Relaxed structures from a DFT study of the intrinsic stacking fault on (111) in a random zinc-blende GaAs0.917Bi0.083 alloy

They can include metastable forms and reference structures, such as a clean host or a free molecule. Learned potentials proposed many of the starting structures, and made any amorphous part.

The alloy (As66Bi6Ga72), relaxed in r2SCAN:
144
Lattice="12.1394 -7.0087 0 0 14.0174 0 0 -2.3362 19.8561" pbc="T T T"
Ga 0.166 11.774 0.262
Ga 10.102 -5.834 0.432
Ga 8.087 -2.364 0.407
Ga 4.09 -2.3 0.377
Ga 2.063 1.202 0.414
Ga 6.093 1.192 0.431
Ga 0.003 4.63 0.421
Ga 4.022 4.684 0.414
Ga 1.994 8.131 0.408
Ga 6.055 8.191 0.39
Ga 10.123 0.986 0.473
Ga 7.948 4.773 0.473
As 4.094 -2.299 2.84
As 10.094 -5.789 2.886
As 12.137 -2.351 2.893
As 8.093 -2.339 2.878
As 10.091 1.089 2.932
As 2.062 1.21 2.895
As 6.082 1.196 2.884
As 4.045 4.673 2.885
As 8.015 4.7 2.93
As 2.01 8.095 2.852
As 6.075 8.173 2.85
Bi 0.013 11.696 2.912
Ga 4.02 9.344 3.517
Ga 8.08 -4.654 3.687
Ga 10.106 -1.224 3.741
Ga 6.101 -1.14 3.667
Ga 0.009 2.333 3.716
Ga 8.094 2.343 3.716
Ga 4.07 2.362 3.717
Ga 2.033 5.791 3.713
Ga 6.016 5.859 3.74
Ga 2.177 -1.078 3.795
Ga 9.961 5.945 3.76
Ga 0 9.172 3.765
As 8.17 -4.689 6.148
As 6.089 -1.091 6.126
As 10.124 -1.186 6.203
As 2.026 -1.106 6.249
As 0.005 2.341 6.184
As 4.058 2.331 6.191
As 8.092 2.335 6.181
As 12.091 2.305 6.224
As 2.012 5.777 6.183
As 6.084 5.797 6.211
As 10.083 5.878 6.209
Bi 4.021 9.325 6.164
Ga 6.232 -3.406 6.859
Ga 12.116 -6.971 7.01
Ga 10.146 -3.504 7.023
Ga 4.061 0.014 7.048
Ga 8.107 0.007 6.985
Ga 2.026 3.467 7.012
Ga 6.081 3.474 7.022
Ga 10.082 3.53 6.969
Ga 0.019 6.973 7.019
Ga 4.046 6.822 7.082
Ga 8.069 7.018 7.05
Ga 1.874 10.601 7.082
As 10.1 3.537 9.427
As 12.121 -6.986 9.482
Bi 6.087 -3.496 9.499
As 10.164 -3.502 9.501
As 8.104 0.028 9.451
As 4.031 0.06 9.506
As 2.029 3.493 9.484
As 6.069 3.492 9.499
As 4.025 6.917 9.531
As 0.019 6.976 9.464
As 8.107 6.975 9.515
As 1.935 10.53 9.539
Ga 10.137 1.198 10.136
Ga 10.108 -5.83 10.341
Ga 3.903 -2.236 10.349
Ga 1.997 1.187 10.32
Ga 6.081 1.168 10.334
Ga 8.092 4.649 10.315
Ga 0.036 4.655 10.324
Ga 12.068 4.709 10.312
Ga 2.021 8.151 10.298
Ga 8.248 -2.244 10.394
Ga 4.036 4.61 10.359
Ga 6.06 8.005 10.383
As 10.104 -5.825 12.824
As 4.032 -2.31 12.807
As 2.017 1.168 12.807
As 6.014 1.163 12.814
Bi 10.123 1.175 12.81
As 0.04 4.612 12.809
As 4.052 4.641 12.836
As 8.058 4.721 12.802
As 12.126 4.752 12.776
As 2.087 8.149 12.768
As 6.066 8.15 12.848
As 8.1 -2.365 12.85
Ga 1.998 10.511 13.485
Ga 12.138 -6.962 13.64
Ga 6.051 -3.52 13.615
Ga 10.132 -3.5 13.674
Ga 7.932 -0.081 13.695
Ga 4.01 0.006 13.659
Ga 2.044 3.469 13.662
Ga 6.08 3.493 13.658
Ga 10.106 3.703 13.678
Ga 0.172 6.904 13.668
Ga 4.074 6.977 13.652
Ga 8.087 7.029 13.666
As 12.116 -6.939 16.124
As 6.115 -3.501 16.118
As 10.114 -3.509 16.148
As 8.042 -0.022 16.137
As 4.07 0.053 16.143
As 2.029 3.491 16.145
As 6.077 3.503 16.14
As 10.071 3.566 16.132
As 0.029 6.926 16.126
As 4.088 6.945 16.13
As 8.095 7.014 16.148
Bi 2.013 10.503 16.148
Ga 10.112 1.162 16.745
Ga 10.099 -5.821 16.974
Ga 12.13 -2.389 16.972
Ga 8.115 -2.344 16.976
Ga 4.194 -2.243 17
Ga 2.024 1.168 16.978
Ga 6.078 1.202 16.988
Ga 4.058 4.635 16.968
Ga 8.059 4.686 16.976
Ga 12.002 4.801 17.01
Ga 2.057 7.985 17.013
Ga 6.072 8.181 16.958
As 10.113 -5.848 19.445
As 0.016 -2.237 19.447
As 2.027 1.174 19.447
Bi 10.097 1.152 19.402
As 0.007 4.599 19.436
As 4.04 4.669 19.439
As 8.068 4.718 19.441
As 2.113 8.128 19.447
As 6.075 8.178 19.429
As 8.074 -2.381 19.451
As 4.088 -2.298 19.453
As 6.026 1.186 19.455

The alloy (As66Bi6Ga72), relaxed in r2SCAN:
144
Lattice="12.1394 -7.0087 0 0 14.0174 0 2.0232 1.1681 19.8567" pbc="T T T"
Ga 0.177 11.775 0.268
Ga 8.088 -2.359 0.395
Ga 12.146 -2.377 0.417
Ga 4.082 -2.308 0.374
Ga 2.051 1.203 0.423
Ga 6.099 1.194 0.431
Ga 4.023 4.684 0.407
Ga 1.998 8.137 0.403
Ga 6.059 8.181 0.39
Ga 10.102 8.176 0.435
Ga 10.122 0.984 0.474
Ga 7.945 4.775 0.481
As 2.01 8.096 2.848
As 4.087 11.712 2.839
As 12.137 -2.356 2.89
As 8.092 -2.339 2.869
As 10.088 1.084 2.932
As 2.054 1.206 2.902
As 6.084 1.193 2.885
As 4.044 4.669 2.88
As 8.008 4.698 2.935
Bi 12.156 4.684 2.917
As 6.074 8.166 2.851
As 10.093 8.222 2.888
Ga 4.021 9.34 3.52
Ga 12.144 -4.678 3.723
Ga 10.108 -1.228 3.738
Ga 6.098 -1.145 3.66
Ga 8.094 2.342 3.721
Ga 4.068 2.359 3.715
Ga 2.033 5.791 3.704
Ga 6.01 5.858 3.746
Ga 8.079 9.362 3.682
Ga 12.136 2.16 3.761
Ga 9.958 5.94 3.758
Ga 2.177 12.938 3.804
As 6.09 -1.088 6.119
As 8.174 9.334 6.144
As 12.145 -4.668 6.194
As 10.132 -1.183 6.2
As 4.06 2.332 6.19
As 8.097 2.341 6.186
As 12.09 2.306 6.219
As 2.016 5.785 6.173
As 6.08 5.806 6.215
As 10.082 5.879 6.206
Bi 4.027 9.333 6.169
As 2.03 12.915 6.257
Ga 6.241 10.617 6.862
Ga 10.147 -3.499 7.027
Ga 8.111 0.006 6.97
Ga 12.165 -0.032 7.018
Ga 2.028 3.477 7.004
Ga 6.08 3.481 7.016
Ga 10.087 3.536 6.977
Ga 8.069 7.022 7.047
Ga 12.112 7.039 7.015
Ga 4.067 0.015 7.06
Ga 4.04 6.83 7.091
Ga 1.869 10.6 7.075
As 8.107 0.019 9.431
As 10.11 3.54 9.438
As 10.161 -3.498 9.506
As 12.165 -0.029 9.465
As 4.034 0.051 9.519
As 2.027 3.507 9.472
As 6.068 3.497 9.49
As 4.014 6.921 9.543
As 8.106 6.974 9.51
As 12.112 7.014 9.487
As 1.924 10.52 9.532
Bi 6.094 10.52 9.503
Ga 10.136 1.193 10.111
Ga 12.171 -2.347 10.328
Ga 1.983 1.199 10.281
Ga 6.103 1.174 10.316
Ga 8.093 4.648 10.311
Ga 2.015 8.162 10.33
Ga 10.105 8.19 10.338
Ga 3.889 11.751 10.339
Ga 8.248 -2.238 10.411
Ga 4.037 4.612 10.362
Ga 12.083 4.695 10.358
Ga 6.058 7.999 10.379
As 1.997 1.19 12.749
As 12.172 -2.38 12.817
As 6.05 1.17 12.789
Bi 10.121 1.161 12.778
As 4.055 4.647 12.841
As 8.058 4.719 12.797
As 12.141 4.729 12.839
As 6.063 8.14 12.841
As 2.077 8.158 12.813
As 10.099 8.199 12.817
As 4.016 11.665 12.793
As 8.1 -2.349 12.875
Ga 4.007 0.006 13.472
Ga 2.039 3.481 13.645
Ga 12.139 7.069 13.621
Ga 2.017 10.496 13.637
Ga 6.056 10.485 13.602
Ga 10.133 -3.497 13.685
Ga 7.956 -0.061 13.739
Ga 12.287 -0.089 13.695
Ga 6.082 3.496 13.66
Ga 10.087 3.664 13.671
Ga 4.068 6.981 13.669
Ga 8.089 7.027 13.658
Bi 4.049 0.005 16.137
As 10.086 3.52 16.12
As 2.003 3.559 16.126
As 6.109 3.554 16.147
As 4.046 6.995 16.15
As 8.098 7.015 16.138
As 12.098 7.05 16.095
As 2.014 10.443 16.107
As 6.104 10.454 16.097
As 10.121 -3.5 16.162
As 8.117 -0.002 16.197
As 12.156 -0.025 16.159
Ga 12.133 4.68 16.791
Ga 10.151 1.176 16.942
Ga 8.085 -2.349 16.978
Ga 12.13 -2.329 16.99
Ga 1.883 1.28 16.999
Ga 6.207 1.273 17.045
Ga 4.052 4.666 16.971
Ga 8.112 4.715 16.985
Ga 2.012 8.133 16.971
Ga 6.077 8.148 16.958
Ga 10.093 8.181 16.96
Ga 4.067 11.495 16.974
As 8.097 -2.345 19.442
As 10.102 1.132 19.429
As 2.035 1.262 19.44
As 4.051 4.677 19.443
Bi 12.125 4.664 19.436
As 2.033 8.111 19.436
As 6.064 8.177 19.432
As 10.097 8.217 19.432
As 4.133 11.63 19.419
As 12.14 -2.349 19.454
As 6.103 1.211 19.484
As 8.052 4.691 19.452

The alloy (As66Bi6Ga72), relaxed in r2SCAN:
144
Lattice="12.1394 -7.0087 0 0 14.0174 0 -2.0232 1.1681 19.8571" pbc="T T T"
Ga 0.168 11.774 0.269
Ga 8.087 -2.363 0.401
Ga 4.09 -2.303 0.376
Ga 2.057 1.195 0.421
Ga 6.091 1.199 0.442
Ga 0.001 4.634 0.405
Ga 4.03 4.679 0.408
Ga 1.991 8.132 0.398
Ga 6.067 8.189 0.387
Ga 10.1 8.177 0.432
Ga 10.128 0.983 0.474
Ga 7.938 4.78 0.481
As 4.095 -2.305 2.838
As 2.011 8.093 2.843
As 6.082 8.166 2.848
As 10.094 -5.795 2.887
As 8.097 -2.342 2.874
As 10.096 1.085 2.932
As 2.062 1.204 2.901
As 6.083 1.194 2.891
As -0.002 4.654 2.881
As 4.05 4.666 2.882
As 8.011 4.7 2.936
Bi 0.017 11.692 2.918
Ga 4.025 9.338 3.507
Ga 8.081 -4.656 3.692
Ga 10.11 -1.225 3.738
Ga 6.103 -1.145 3.662
Ga 0.008 2.33 3.714
Ga 8.096 2.342 3.716
Ga 4.07 2.359 3.724
Ga 2.034 5.789 3.7
Ga 6.012 5.857 3.748
Ga 2.18 -1.082 3.8
Ga 9.961 5.941 3.762
Ga 0.002 9.168 3.766
As 6.089 -1.089 6.118
As 8.165 -4.683 6.155
As 10.126 -1.178 6.2
As 0.001 2.342 6.185
As 4.056 2.332 6.199
As 8.091 2.339 6.181
As 2.01 5.783 6.17
As 6.072 5.801 6.218
As 10.08 5.881 6.21
As -0.049 9.317 6.225
Bi 4.024 9.328 6.154
As 2.025 -1.103 6.253
Ga 6.227 -3.399 6.868
Ga 10.145 -3.494 7.019
Ga -0.025 0.035 7.02
Ga 4.066 0.009 7.05
Ga 8.105 0.008 6.977
Ga 2.021 3.475 7.003
Ga 6.08 3.476 7.028
Ga 10.08 3.534 6.97
Ga 0.023 6.977 7.02
Ga 8.062 7.016 7.047
Ga 4.034 6.83 7.087
Ga 1.88 10.6 7.072
As 8.101 0.023 9.441
As 10.102 3.532 9.427
Bi 6.08 -3.488 9.512
As 10.165 -3.489 9.494
As -0.015 0.009 9.493
As 4.04 0.042 9.507
As 2.026 3.504 9.471
As 6.072 3.49 9.507
As 4.011 6.925 9.538
As 0.029 6.98 9.469
As 8.1 6.968 9.508
As 1.947 10.521 9.529
Ga 10.135 1.189 10.115
Ga 10.098 -5.819 10.306
Ga 2.016 1.197 10.287
Ga 6.084 1.159 10.335
Ga 8.099 4.644 10.33
Ga 0.037 4.661 10.332
Ga 2.015 8.167 10.335
Ga -0.054 11.684 10.313
Ga 8.246 -2.241 10.402
Ga 4.034 4.616 10.35
Ga 6.054 8.006 10.371
Ga 3.888 11.771 10.386
As 10.093 -5.803 12.773
As 6.024 1.147 12.815
As 2.044 1.186 12.761
Bi 10.122 1.158 12.784
As 0.041 4.629 12.824
As 4.046 4.655 12.823
As 8.071 4.713 12.822
As 2.075 8.168 12.822
As 6.056 8.155 12.83
As 0.012 11.714 12.778
As 8.095 -2.353 12.864
As 4.01 11.696 12.855
Ga 0.006 0.044 13.464
Ga 6.059 3.482 13.626
Ga 8.088 7.05 13.629
Ga 6.049 10.496 13.618
Ga 10.132 -3.489 13.668
Ga 7.952 -0.068 13.728
Ga 4.01 0.009 13.663
Ga 2.047 3.476 13.656
Ga 10.128 3.662 13.68
Ga 0.152 6.92 13.707
Ga 4.069 6.986 13.659
Ga 2.005 10.504 13.657
As 10.097 -3.442 16.144
Bi 0.008 0.007 16.131
As 4.09 0.01 16.149
As 2.058 3.548 16.142
As 6.048 3.486 16.093
As 10.116 3.473 16.134
As 4.046 7.004 16.139
As 8.054 7.045 16.1
As 2.05 10.451 16.134
As 6.06 10.513 16.116
As 8.058 -0.014 16.182
As 0.026 6.983 16.174
Ga 8.072 4.677 16.797
Ga 10.1 1.131 16.926
Ga 6.042 8.182 16.944
Ga 9.98 -5.73 16.999
Ga 8.062 -2.332 16.977
Ga 6.084 1.179 16.993
Ga 2.173 1.266 17.025
Ga 0.013 4.66 16.993
Ga 4.072 4.697 16.964
Ga 2.04 8.142 16.987
Ga 0.025 11.511 17.008
Ga 4.045 11.681 16.955
As 10.128 -5.747 19.441
As 8.086 -2.352 19.446
As 4.053 -2.338 19.427
As 10.122 1.101 19.406
As 4.01 4.687 19.44
Bi 8.065 4.662 19.44
As 6.05 8.219 19.42
As 0.087 11.637 19.443
As 6.045 1.135 19.463
As 2.063 1.208 19.47
As 0.007 4.672 19.457
As 2.023 8.177 19.452

The alloy (As66Bi6Ga72), relaxed in r2SCAN:
144
Lattice="12.1394 -7.0087 0 0 14.0174 0 2.0232 1.1681 19.8562" pbc="T T T"
Ga 0.183 11.782 0.24
Ga 8.094 -2.362 0.406
Ga 12.154 -2.371 0.427
Ga 4.094 -2.302 0.407
Ga 2.066 1.21 0.444
Ga 6.078 1.183 0.398
Ga 4.022 4.689 0.417
Ga 2.003 8.145 0.391
Ga 6.067 8.185 0.391
Ga 10.115 8.178 0.423
Ga 10.116 0.978 0.493
Ga 7.934 4.778 0.506
As 2.014 8.104 2.84
As 8.099 -2.34 2.879
As 12.14 -2.349 2.899
As 10.089 1.078 2.946
As 2.065 1.212 2.915
As 6.073 1.187 2.862
As 4.046 4.674 2.89
Bi 12.156 4.686 2.897
As 6.081 8.166 2.853
As 10.102 8.221 2.879
As 4.099 11.716 2.861
As 8.003 4.702 2.954
Ga 4.027 9.34 3.52
Ga 12.148 -4.676 3.722
Ga 6.107 -1.14 3.67
Ga 8.083 2.335 3.711
Ga 4.075 2.362 3.723
Ga 2.035 5.8 3.707
Ga 8.087 9.358 3.682
Ga 10.109 -1.23 3.756
Ga 12.139 2.164 3.76
Ga 6.008 5.863 3.761
Ga 9.963 5.941 3.759
Ga 2.176 12.937 3.804
As 6.088 -1.091 6.126
As 8.175 9.326 6.144
As 12.143 -4.669 6.191
As 10.125 -1.185 6.218
As 4.056 2.332 6.196
As 8.083 2.332 6.179
As 12.089 2.308 6.22
As 2.012 5.792 6.177
As 6.074 5.803 6.229
As 10.082 5.877 6.208
Bi 4.026 9.329 6.168
As 2.025 12.914 6.257
Ga 6.243 10.611 6.86
Ga 10.147 -3.504 7.029
Ga 8.101 0.005 6.988
Ga 12.161 -0.029 7.026
Ga 2.023 3.482 7
Ga 6.076 3.475 7.025
Ga 10.076 3.529 6.963
Ga 12.113 7.041 7.019
Ga 4.065 0.013 7.059
Ga 4.037 6.833 7.101
Ga 8.069 7.016 7.055
Ga 1.874 10.6 7.077
As 10.097 3.534 9.421
As 10.17 -3.506 9.505
As 8.095 0.021 9.453
As 12.168 -0.02 9.475
As 4.036 0.053 9.52
As 2.026 3.517 9.468
As 6.059 3.492 9.499
As 8.111 6.967 9.521
As 12.126 7.015 9.492
As 1.943 10.533 9.535
Bi 6.111 10.518 9.5
As 4.018 6.933 9.551
Ga 10.128 1.193 10.112
Ga 12.169 -2.342 10.326
Ga 1.997 1.213 10.279
Ga 6.082 1.174 10.343
Ga 8.082 4.634 10.31
Ga 12.073 4.681 10.321
Ga 2.021 8.181 10.327
Ga 10.117 8.181 10.334
Ga 3.92 11.759 10.339
Ga 8.264 -2.248 10.407
Ga 4.032 4.623 10.356
Ga 6.067 8.003 10.382
As 2.016 1.205 12.735
As 12.169 -2.377 12.804
As 6.025 1.174 12.816
Bi 10.098 1.158 12.77
As 4.038 4.661 12.819
As 8.047 4.699 12.785
As 12.125 4.711 12.774
As 6.07 8.147 12.832
As 2.074 8.171 12.797
As 10.116 8.178 12.8
As 4.057 11.684 12.783
As 8.114 -2.364 12.854
Ga 2.034 12.892 13.449
Ga 12.15 -4.694 13.625
Ga 6.081 -1.164 13.629
Ga 4.012 2.336 13.628
Ga 12.272 2.404 13.637
Ga 2.024 5.834 13.644
Ga 10.076 5.845 13.603
Ga 4.071 9.346 13.619
Ga 8.087 9.314 13.632
Ga 10.146 -1.329 13.728
Ga 7.949 2.422 13.703
Ga 6.045 5.841 13.653
As 12.114 -4.628 16.113
As 6.137 -1.164 16.114
As 12.132 2.268 16.089
As 4.068 2.387 16.11
As 2.021 5.844 16.128
As 6.057 5.833 16.129
As 10.015 5.85 16.07
As 4.078 9.295 16.11
As 8.096 9.334 16.122
Bi 2.028 12.863 16.104
As 10.13 -1.198 16.179
As 8.065 2.351 16.17
Ga 11.947 4.577 16.824
Ga 10.101 1.144 16.933
Ga 10.12 8.169 16.945
Ga 8.121 -2.356 16.969
Ga 12.148 -2.322 16.982
Ga 6.052 1.171 16.967
Ga 2.027 1.363 16.989
Ga 4.049 4.698 16.96
Ga 8.048 4.682 16.977
Ga 6.089 8.149 16.95
Ga 2.027 8.174 16.958
Ga 4.216 11.59 16.97
As 8.101 -2.339 19.448
As 10.096 1.126 19.431
As 6.073 1.187 19.442
As 2.068 1.283 19.441
As 4.055 4.682 19.447
As 2.031 8.117 19.435
As 6.07 8.178 19.435
As 10.105 8.213 19.43
As 4.164 11.65 19.426
As 12.152 -2.343 19.458
As 8.047 4.694 19.455
Bi 12.101 4.655 19.467

The alloy (As66Bi6Ga72), relaxed in r2SCAN:
144
Lattice="12.1394 -7.0087 0 0 14.0174 0 -2.0232 1.1681 19.8572" pbc="T T T"
Ga 0.157 11.789 0.311
Ga 8.1 -2.37 0.433
Ga 4.082 -2.3 0.354
Ga 2.051 1.204 0.443
Ga 6.083 1.201 0.424
Ga 0.006 4.637 0.412
Ga 4.029 4.688 0.419
Ga 1.979 8.145 0.386
Ga 6.075 8.175 0.408
Ga 10.123 8.163 0.397
Ga 10.116 0.983 0.478
Ga 7.943 4.771 0.486
As 4.094 -2.302 2.825
As 2.009 8.101 2.835
As 10.106 -5.802 2.861
As 8.104 -2.341 2.897
As 10.089 1.083 2.937
As 2.054 1.21 2.915
As 6.077 1.194 2.879
As -0.003 4.659 2.889
As 4.049 4.672 2.891
As 8.006 4.698 2.942
As 6.083 8.16 2.863
Bi 0.007 11.698 2.949
Ga 4.024 9.342 3.506
Ga 8.095 -4.665 3.681
Ga 6.1 -1.143 3.66
Ga 0.002 2.333 3.72
Ga 8.089 2.339 3.718
Ga 4.069 2.361 3.723
Ga 2.034 5.797 3.701
Ga 10.115 -1.223 3.757
Ga 2.184 -1.08 3.803
Ga 6.013 5.856 3.764
Ga 9.951 5.947 3.77
Ga -0.001 9.166 3.766
As 8.182 -4.695 6.145
As 6.091 -1.09 6.119
As 10.132 -1.182 6.219
As 0.004 2.34 6.189
As 4.059 2.331 6.197
As 8.09 2.334 6.183
As 2.016 5.789 6.171
As 6.08 5.802 6.233
As 10.081 5.88 6.216
As -0.046 9.313 6.225
Bi 4.031 9.329 6.156
As 2.032 -1.105 6.256
Ga 6.246 -3.405 6.849
Ga 10.149 -3.504 7.031
Ga -0.023 0.032 7.018
Ga 8.106 0.006 6.987
Ga 2.024 3.479 6.997
Ga 6.079 3.475 7.03
Ga 10.08 3.53 6.967
Ga 0.029 6.978 7.027
Ga 4.068 0.012 7.056
Ga 4.037 6.834 7.097
Ga 8.07 7.017 7.065
Ga 1.881 10.597 7.075
As 10.093 3.533 9.424
Bi 6.103 -3.493 9.49
As 10.165 -3.506 9.509
As 8.094 0.023 9.455
As 4.029 0.052 9.514
As 2.018 3.514 9.464
As 6.059 3.494 9.506
As 0.029 6.987 9.474
As 8.105 6.97 9.528
As 1.943 10.531 9.532
As -0.017 14.023 9.492
As 4.009 6.934 9.551
Ga 10.135 1.192 10.113
Ga 10.114 -5.838 10.339
Ga 3.916 -2.256 10.342
Ga 1.996 1.211 10.281
Ga 6.072 1.171 10.335
Ga 4.023 4.619 10.348
Ga 8.085 4.638 10.324
Ga 0.026 4.667 10.326
Ga 2.014 8.183 10.338
Ga -0.066 11.686 10.312
Ga 8.257 -2.246 10.405
Ga 6.059 8.012 10.37
As 2.02 1.202 12.74
As 10.122 -5.842 12.805
As 4.053 -2.333 12.788
As 6.01 1.162 12.804
Bi 10.125 1.158 12.77
As 0.032 4.634 12.802
As 4.027 4.656 12.809
As 8.06 4.704 12.799
As 2.067 8.182 12.814
As 6.066 8.161 12.816
As -0.005 11.715 12.765
As 8.11 -2.362 12.853
Ga 2.028 -1.129 13.454
Ga 6.076 -1.169 13.638
Ga 0.018 2.319 13.621
Ga 4.011 2.336 13.641
Ga 2.022 5.841 13.647
Ga 10.115 5.843 13.623
Ga 6.029 5.851 13.611
Ga 8.088 9.314 13.624
Ga 4.07 9.351 13.627
Ga 10.145 -1.332 13.723
Ga 7.945 2.395 13.653
Ga 0.136 9.434 13.685
Bi 2.03 -1.151 16.113
As 6.127 -1.175 16.129
As 8.053 2.31 16.104
As -0.01 2.389 16.106
As 4.065 2.383 16.132
As 6.034 5.848 16.07
As 10.076 5.842 16.095
As 2.02 5.854 16.133
As 4.08 9.307 16.12
As 8.095 9.337 16.111
As 10.13 -1.203 16.173
As -0.006 9.311 16.151
Ga 8.037 4.662 16.782
Ga 10.129 -5.825 16.923
Ga 10.086 1.141 16.915
Ga 6.092 8.147 16.936
Ga 4.201 -2.421 17.008
Ga 8.119 -2.358 16.969
Ga 6.054 1.158 16.98
Ga 2.021 1.354 17.011
Ga 0.01 4.691 16.984
Ga 4.05 4.707 16.953
Ga 2.038 8.182 16.978
Ga -0.135 11.603 16.995
As 8.095 -2.353 19.449
As 10.11 1.103 19.407
As -1.975 1.248 19.398
As 4.005 4.696 19.44
Bi 8.072 4.661 19.439
As 6.058 8.207 19.421
As 0.053 11.657 19.441
As 4.077 -2.352 19.472
As 6.039 1.118 19.463
As 2.036 1.226 19.467
As 0.013 4.679 19.463
As 2.021 8.185 19.455

The alloy (As66Bi6Ga72), relaxed in r2SCAN:
144
Lattice="12.1394 -7.0087 0 0 14.0174 0 0 -2.3362 19.8571" pbc="T T T"
Ga 0.165 11.759 0.295
Ga 10.106 -5.845 0.423
Ga 8.093 -2.371 0.411
Ga 12.136 -2.363 0.444
Ga 4.091 -2.311 0.4
Ga 2.059 1.196 0.389
Ga 6.089 1.181 0.423
Ga 4.028 4.699 0.437
Ga 1.996 8.159 0.38
Ga 6.06 8.192 0.396
Ga 10.12 0.993 0.477
Ga 7.942 4.764 0.478
As 2.01 8.109 2.832
As 10.1 -5.796 2.878
As 4.095 -2.31 2.856
As 8.098 -2.342 2.883
As 12.131 -2.346 2.91
As 10.089 1.087 2.937
As 2.061 1.207 2.879
As 6.078 1.188 2.877
As 4.051 4.677 2.902
As 8.009 4.695 2.935
As 6.078 8.168 2.856
Bi 0.012 11.683 2.936
Ga 4.022 9.336 3.526
Ga 8.086 -4.659 3.685
Ga 6.103 -1.144 3.669
Ga 0.011 2.33 3.714
Ga 8.088 2.338 3.717
Ga 4.068 2.358 3.714
Ga 2.033 5.806 3.704
Ga 10.103 -1.221 3.758
Ga 2.178 -1.076 3.795
Ga 6.018 5.862 3.758
Ga 9.957 5.943 3.759
Ga -0.001 9.163 3.775
As 8.176 -4.688 6.146
As 6.091 -1.088 6.127
As 10.126 -1.178 6.221
As 0.008 2.343 6.184
As 4.057 2.333 6.188
As 8.087 2.336 6.183
As 12.09 2.307 6.232
As 2.013 5.797 6.175
As 6.08 5.807 6.228
As 10.081 5.882 6.208
Bi 4.025 9.33 6.17
As 2.027 -1.099 6.25
Ga 6.241 -3.404 6.857
Ga 12.114 -6.973 7.014
Ga 10.149 -3.504 7.026
Ga 8.104 0.009 6.995
Ga 2.027 3.483 6.994
Ga 6.077 3.478 7.023
Ga 10.077 3.532 6.967
Ga 0.024 6.979 7.035
Ga 4.064 0.014 7.053
Ga 4.04 6.833 7.101
Ga 8.071 7.021 7.057
Ga 1.875 10.604 7.078
As 10.094 3.529 9.423
As 12.123 -7.003 9.487
Bi 6.1 -3.508 9.495
As 10.169 -3.513 9.506
As 4.031 0.048 9.511
As 8.097 0.02 9.46
As 2.029 3.51 9.462
As 6.06 3.49 9.501
As 0.028 6.982 9.482
As 8.11 6.968 9.521
As 1.941 10.531 9.536
As 4.015 6.926 9.554
Ga 10.133 1.192 10.132
Ga 10.116 -5.843 10.342
Ga 3.918 -2.258 10.341
Ga 1.996 1.208 10.277
Ga 6.073 1.168 10.334
Ga 8.085 4.64 10.311
Ga 0.034 4.657 10.319
Ga 12.069 4.682 10.31
Ga 2.019 8.178 10.333
Ga 8.254 -2.255 10.394
Ga 4.032 4.617 10.359
Ga 6.065 7.999 10.383
As 2.016 1.203 12.737
As 10.119 -5.849 12.814
As 8.101 -2.371 12.838
As 4.055 -2.328 12.786
As 6.009 1.168 12.803
Bi 10.116 1.17 12.792
As 0.041 4.62 12.791
As 4.04 4.658 12.824
As 8.057 4.718 12.785
As 12.125 4.722 12.762
As 6.072 8.148 12.833
As 2.076 8.178 12.805
Ga 2.027 -1.126 13.447
Ga 8.091 -4.706 13.633
Ga 6.08 -1.163 13.638
Ga 0.013 2.308 13.631
Ga 4.005 2.333 13.64
Ga 2.024 5.836 13.643
Ga 10.097 5.836 13.642
Ga 4.079 9.354 13.618
Ga 10.145 -1.353 13.68
Ga 7.925 2.432 13.655
Ga 6.046 5.842 13.656
Ga 0.155 9.45 13.661
As 8.102 -4.684 16.123
As 12.12 -4.64 16.121
Bi 2.029 -1.15 16.105
As 6.134 -1.166 16.13
As 10.127 -1.224 16.117
As 4.054 2.378 16.129
As 8.031 2.359 16.104
As 2.019 5.842 16.127
As 6.062 5.834 16.132
As 10.052 5.836 16.126
As 0.016 9.335 16.117
As 4.095 9.314 16.106
Ga 10.083 1.143 16.726
Ga 2.057 8.179 16.938
Ga 10.12 -5.845 16.962
Ga 4.202 -2.411 16.992
Ga 8.124 -2.358 16.969
Ga 12.136 -2.329 16.964
Ga 6.05 1.172 16.974
Ga 2.019 1.343 17.029
Ga 11.997 4.617 16.996
Ga 4.05 4.696 16.958
Ga 8.056 4.668 16.966
Ga 6.096 8.153 16.951
As 10.123 -5.852 19.447
As 0.013 -2.271 19.444
Bi 10.091 1.156 19.398
As 0.007 4.611 19.438
As 4.041 4.681 19.442
As 8.068 4.71 19.442
As 2.116 8.165 19.406
As 6.08 8.175 19.436
As 8.077 -2.386 19.454
As 4.086 -2.328 19.454
As 2.026 1.207 19.491
As 6.015 1.178 19.456
